Relaxed surfaces of PdInSb (F-43m)

Miller indices refer to the conventional cell with roughly a = 6.5 Å. A slab's termination, or an adsorbate's site, needn't be the most stable one. Unless it was free, the lattice is the bulk crystal's, which may come from another functional.

A (111) slab (4 In, 4 Pd and 4 Sb atoms), relaxed in r2SCAN with the first 6 atoms held:
12
Lattice="4.5776 0 0 -2.2888 3.9643 0 0 0 27.4216" pbc="T T F"
In 0 2.643 10.908
Pd 2.289 1.321 11.842
Sb 0 0 12.776
In 2.289 1.321 14.645
Pd 0 0 15.58
Sb 0 2.643 16.514
In 0 0 7.119
Pd 0 2.643 8.206
Sb 2.289 1.321 9.016
In 0 0 18.5
Pd 0 2.643 19.228
Sb 2.289 1.321 20.197

A (110) slab (7 In, 7 Pd and 7 Sb atoms), relaxed in r2SCAN:
21
Lattice="4.5776 0 0 0 6.4737 0 0 0 28.0728" pbc="T T F"
In 0 0.023 7.114
Sb 0 3.174 7.149
Pd 2.289 4.807 7.379
Sb 2.289 0.024 9.45
In 2.289 3.178 9.462
Pd 0 1.657 9.558
In 0 0.006 11.75
Pd 2.289 4.869 11.717
Sb 0 3.274 11.783
Sb 2.289 0.026 14.036
Pd 0 1.627 14.036
In 2.289 3.257 14.036
In 0 0.006 16.323
Sb 0 3.274 16.289
Pd 2.289 4.869 16.356
Pd 0 1.657 18.515
Sb 2.289 0.024 18.623
In 2.289 3.178 18.611
Pd 2.289 4.807 20.694
Sb 0 3.174 20.924
In 0 0.023 20.959

A (331) slab (10 In, 10 Pd and 10 Sb atoms), relaxed in r2SCAN with the first 12 atoms held:
30
Lattice="4.5776 0 0 2.2888 9.9766 0 0 0 28.4491" pbc="T T F"
In 4.578 1.05 11.625
Pd 4.578 9.452 11.997
Sb 2.289 7.876 12.368
In 2.289 4.726 13.111
Pd 4.578 3.151 13.482
Sb 2.289 1.575 13.853
In 4.578 8.401 14.596
Pd 2.289 6.826 14.967
Sb 4.578 5.251 15.338
In 4.578 2.1 16.081
Pd 2.289 0.525 16.452
Sb 2.289 8.926 16.824
In 2.289 9.905 7.232
Pd 4.578 8.305 7.802
Sb 2.289 6.757 7.919
In 2.289 3.718 8.497
Pd 4.578 2.12 9.07
Sb 2.289 0.526 9.389
In 4.578 7.272 10.213
Pd 2.289 5.779 10.579
Sb 4.578 4.178 10.848
In 2.289 5.812 17.65
Pd 4.578 4.242 17.848
Sb 2.289 2.684 18.238
In 4.578 9.341 19.082
Pd 2.289 7.851 19.419
Sb 4.578 6.232 19.883
In 4.578 3.156 20.522
Pd 2.289 1.557 20.624
Sb 4.578 0.077 21.168

A (100) slab (10 In, 10 Pd and 10 Sb atoms), relaxed in r2SCAN:
30
Lattice="6.4737 0 0 0 6.4737 0 0 0 30.5242" pbc="T T F"
Pd 4.855 1.618 7.954
Sb 3.137 3.326 8.841
In 0.149 3.387 8.785
In 3.088 6.324 8.785
Sb 0.1 6.385 8.841
Pd 1.618 1.618 10.576
Pd 4.855 4.855 10.553
In 6.46 0.009 12.038
In 3.251 3.228 12.038
Sb 3.252 0.008 12.092
Sb 6.458 3.229 12.092
Pd 1.618 4.855 13.64
Pd 4.855 1.618 13.692
Sb 0.01 0 15.262
In 3.225 0 15.262
In 0.012 3.237 15.262
Sb 3.226 3.237 15.262
Pd 4.855 4.855 16.832
Pd 1.618 1.618 16.884
Sb 6.458 3.245 18.432
Sb 3.252 6.466 18.432
In 3.251 3.246 18.487
In 6.46 6.465 18.487
Pd 1.618 4.855 19.948
Pd 4.855 1.618 19.971
Sb 0.1 0.089 21.683
In 3.088 0.15 21.739
In 0.149 3.087 21.739
Sb 3.137 3.148 21.683
Pd 4.855 4.855 22.57
